Relaxed surfaces of LaCu3 (Pnma)

Miller indices refer to the conventional cell with roughly a = 7.6 Å, b = 6.9 Å, c = 5.5 Å. A slab's termination, or an adsorbate's site, needn't be the most stable one. Unless it was free, the lattice is the bulk crystal's, which may come from another functional.

A (101) slab (36 Cu and 12 La atoms), relaxed in r2SCAN:
48
Lattice="6.7908 0 0 0 9.3142 0 0 0 28.2355" pbc="T T F"
La 5.093 7.145 8.041
La 1.698 2.971 8.21
Cu 1.698 5.962 8.623
Cu 3.875 0.671 8.817
Cu 6.311 0.671 8.817
Cu 5.093 2.769 9.338
Cu 3.824 4.882 9.404
Cu 6.362 4.882 9.404
Cu 1.698 0.301 9.695
Cu 0.414 7.574 10.003
Cu 2.982 7.574 10.003
Cu 0.449 2.363 10.683
Cu 2.946 2.363 10.683
Cu 5.093 6.522 10.93
La 5.093 0.136 11.285
La 1.698 5.333 11.493
La 5.093 3.892 12.211
La 1.698 9.185 12.62
Cu 1.698 2.754 12.848
Cu 3.844 6.936 13.075
Cu 6.342 6.936 13.075
Cu 3.813 1.782 13.833
Cu 6.373 1.782 13.833
Cu 5.093 8.952 14.042
Cu 1.698 6.435 14.194
Cu 0.417 4.291 14.403
Cu 2.978 4.291 14.403
Cu 0.449 8.452 15.161
Cu 2.947 8.452 15.161
Cu 5.093 3.319 15.388
La 5.093 6.202 15.616
La 1.698 2.181 16.025
La 5.093 0.74 16.742
La 1.698 5.937 16.95
Cu 1.698 8.865 17.306
Cu 3.845 3.71 17.553
Cu 6.341 3.71 17.553
Cu 3.809 7.814 18.233
Cu 6.377 7.814 18.233
Cu 5.093 5.773 18.541
Cu 0.429 1.192 18.831
Cu 2.966 1.192 18.831
Cu 1.698 3.304 18.898
Cu 0.48 5.403 19.419
Cu 2.916 5.403 19.419
Cu 5.093 0.111 19.612
La 5.093 3.102 20.025
La 1.698 8.242 20.194

A (110) slab (36 Cu and 12 La atoms), relaxed in r2SCAN:
48
Lattice="5.4942 0 0 0 10.1333 0 0 0 29.801" pbc="T T F"
Cu 2.675 1.923 8.038
La 4.85 4.142 8.188
Cu 4.547 0.323 8.257
La 1.965 8.998 8.272
Cu 4.69 7.79 8.596
Cu 2.826 6.116 8.933
Cu 1.944 3.865 9.415
Cu 0.683 1.684 9.466
Cu 5.444 9.436 10.332
Cu 3.546 7.718 10.687
La 3.409 1.631 10.799
Cu 3.522 4.928 10.996
La 0.725 6.394 11.07
Cu 0.137 3.432 11.198
Cu 2.007 9.124 11.84
Cu 0.758 1.105 11.922
Cu 3.049 6.607 12.874
Cu 4.652 4.755 13.13
La 4.786 9.158 13.398
Cu 4.789 2.237 13.508
Cu 2.361 0.605 13.753
La 1.961 3.641 13.779
Cu 1.954 8.334 14.242
Cu 0.627 6.287 14.343
Cu 4.867 3.846 15.458
Cu 3.54 1.799 15.559
La 3.533 6.492 16.022
Cu 3.133 9.528 16.048
Cu 0.705 7.896 16.293
La 0.708 0.976 16.403
Cu 0.843 5.378 16.671
Cu 2.446 3.527 16.927
Cu 4.737 9.029 17.879
Cu 3.488 1.009 17.961
Cu 5.357 6.701 18.603
La 4.769 3.739 18.732
Cu 1.972 5.205 18.805
La 2.085 8.503 19.002
Cu 1.948 2.416 19.114
Cu 0.05 0.698 19.469
Cu 4.811 8.449 20.335
Cu 3.55 6.268 20.386
Cu 2.668 4.018 20.868
Cu 0.804 2.344 21.205
La 3.529 1.136 21.529
Cu 0.947 9.811 21.544
La 0.645 5.991 21.613
Cu 2.819 8.21 21.763

A (001) slab (24 Cu and 8 La atoms), relaxed in r2SCAN:
32
Lattice="6.7908 0 0 0 7.5212 0 0 0 25.7406" pbc="T T F"
La 5.093 3.435 8.145
Cu 0.484 1.277 8.318
Cu 2.911 1.277 8.318
Cu 1.698 6.644 8.375
Cu 1.698 3.133 9.249
La 5.093 7.211 9.342
Cu 0.428 5.105 9.79
Cu 2.967 5.105 9.79
Cu 3.832 2.533 10.505
Cu 6.354 2.533 10.505
La 1.698 0.416 10.916
Cu 5.093 4.704 10.901
Cu 5.093 0.958 11.991
La 1.698 4.074 12.258
Cu 3.815 6.308 12.309
Cu 6.372 6.308 12.309
Cu 0.419 1.213 13.431
Cu 2.976 1.213 13.431
La 5.093 3.447 13.483
Cu 1.698 6.564 13.75
Cu 1.698 2.817 14.84
La 5.093 7.105 14.825
Cu 0.437 4.988 15.236
Cu 2.959 4.988 15.236
Cu 3.823 2.416 15.951
Cu 6.363 2.416 15.951
La 1.698 0.311 16.398
Cu 5.093 4.389 16.491
Cu 5.093 0.877 17.365
Cu 3.879 6.245 17.423
Cu 6.307 6.245 17.423
La 1.698 4.086 17.596

A (100) slab (24 Cu and 8 La atoms), relaxed in r2SCAN:
32
Lattice="5.4942 0 0 0 6.7908 0 0 0 29.999" pbc="T T F"
La 0.271 1.698 7.883
Cu 1.694 5.093 8.413
Cu 2.793 0.48 8.831
Cu 2.793 2.916 8.831
Cu 0.502 3.765 10.06
Cu 0.502 6.421 10.06
Cu 4.507 1.698 10.295
La 3.435 5.093 10.734
La 1.913 1.698 11.637
Cu 0.843 5.093 12.191
Cu 4.902 0.395 12.433
Cu 4.902 3.001 12.433
Cu 2.329 3.842 13.77
Cu 2.329 6.345 13.77
Cu 3.578 1.698 14.059
La 4.81 5.093 14.667
La 0.685 1.698 15.332
Cu 1.916 5.093 15.94
Cu 3.165 0.446 16.229
Cu 3.165 2.949 16.229
Cu 0.592 3.79 17.566
Cu 0.592 6.396 17.566
Cu 4.651 1.698 17.808
La 3.581 5.093 18.362
La 2.059 1.698 19.265
Cu 0.988 5.093 19.704
Cu 4.992 0.369 19.939
Cu 4.992 3.026 19.939
Cu 2.701 3.875 21.168
Cu 2.701 6.311 21.168
Cu 3.8 1.698 21.586
La 5.224 5.093 22.116
